Relaxed crystal structures

Zn2SiO4 (Pc), relaxed in r2SCAN:
{"group": "Pn", "cell": {"a": 6.097, "b": 5.55, "c": 5.089, "beta": 91}, "sites": [["Si", "2a", 0, 0.8323, 0], ["Zn", "2a", 0.4982, 0.8459, 0.9969], ["Zn", "2a", 0.2475, 0.3379, 0.9949], ["O", "2a", 0.2191, 0.6759, 0.924], ["O", "2a", 0.7772, 0.708, 0.8768], ["O", "2a", 1.022, 0.1041, 0.8794], ["O", "2a", 0.4795, 0.1578, 0.8182]]}

Zn2SiO4 (Pmn21), relaxed in r2SCAN:
{"group": "Pmn2_1", "cell": {"a": 6.662, "b": 5.165, "c": 5.076}, "sites": [["Si", "2a", 0, 0.8136, 0], ["Zn", "4b", 0.2486, 0.3157, 0.9981], ["O", "4b", 0.1997, 0.6758, 0.8779], ["O", "2a", 0, 0.1223, 0.9328], ["O", "2a", 0, 0.7641, 0.318]]}

Zn4SiO6 (P21), relaxed in r2SCAN:
{"group": "P112_1", "cell": {"a": 6.565, "b": 8.125, "c": 5.117, "gamma": 101.87}, "sites": [["Si", "2a", 0.7219, 0.883, 0], ["Zn", "2a", 0.051, 0.2076, 0.9994], ["Zn", "2a", 0.5494, 0.2036, 1], ["Zn", "2a", 0.1093, 0.4381, 0.5075], ["Zn", "2a", 0.6086, 0.4437, 0.5074], ["O", "2a", 0.0964, 0.2061, 0.3797], ["O", "2a", 0.5041, 0.209, 0.3807], ["O", "2a", 0.7703, 0.0829, 0.9247], ["O", "2a", 0.7177, 0.8597, 0.3165], ["O", "2a", 0.1091, 0.4485, 0.8937], ["O", "2a", 0.6148, 0.4407, 0.8929]]}

ZnSiO3 (Pbcn), relaxed in r2SCAN:
{"group": "Pbcn", "cell": {"a": 9.145, "b": 9.203, "c": 5.331}, "sites": [["Zn", "4c", 0, 0.1093, 0.25], ["Zn", "4c", 0, 0.7667, 0.25], ["Si", "8d", 0.1997, 0.415, 0.0745], ["O", "8d", 0.1214, 0.2588, 0.041], ["O", "8d", 0.1219, 0.0862, 0.5643], ["O", "8d", 0.1463, 0.4856, 0.3383]]}

Zn3SiO5 (P21), relaxed in r2SCAN:
{"group": "P112_1", "cell": {"a": 6.599, "b": 13.223, "c": 5.102, "gamma": 97.3}, "sites": [["Si", "2a", 0.7817, 0.1244, -0.0102], ["Si", "2a", 0.3167, 0.2685, 0.5], ["Zn", "2a", 0.0195, 0.0715, 0.4884], ["Zn", "2a", 0.5172, 0.0715, 0.4886], ["Zn", "2a", 0.0801, 0.3222, 0.9994], ["Zn", "2a", 0.5791, 0.3199, 0.9999], ["Zn", "2a", 0.1156, 0.4632, 0.5074], ["Zn", "2a", 0.6145, 0.4668, 0.5073], ["O", "2a", 0.9686, 0.0702, 0.8665], ["O", "2a", 0.5669, 0.0703, 0.8668], ["O", "2a", 0.8121, 0.2467, 0.9278], ["O", "2a", 0.7765, 0.1039, 0.3057], ["O", "2a", 0.1262, 0.3224, 0.381], ["O", "2a", 0.5329, 0.3245, 0.3816], ["O", "2a", 0.288, 0.1481, 0.4198], ["O", "2a", 0.3184, 0.2819, 0.8178], ["O", "2a", 0.1141, 0.4685, 0.895], ["O", "2a", 0.6208, 0.4638, 0.8941]]}
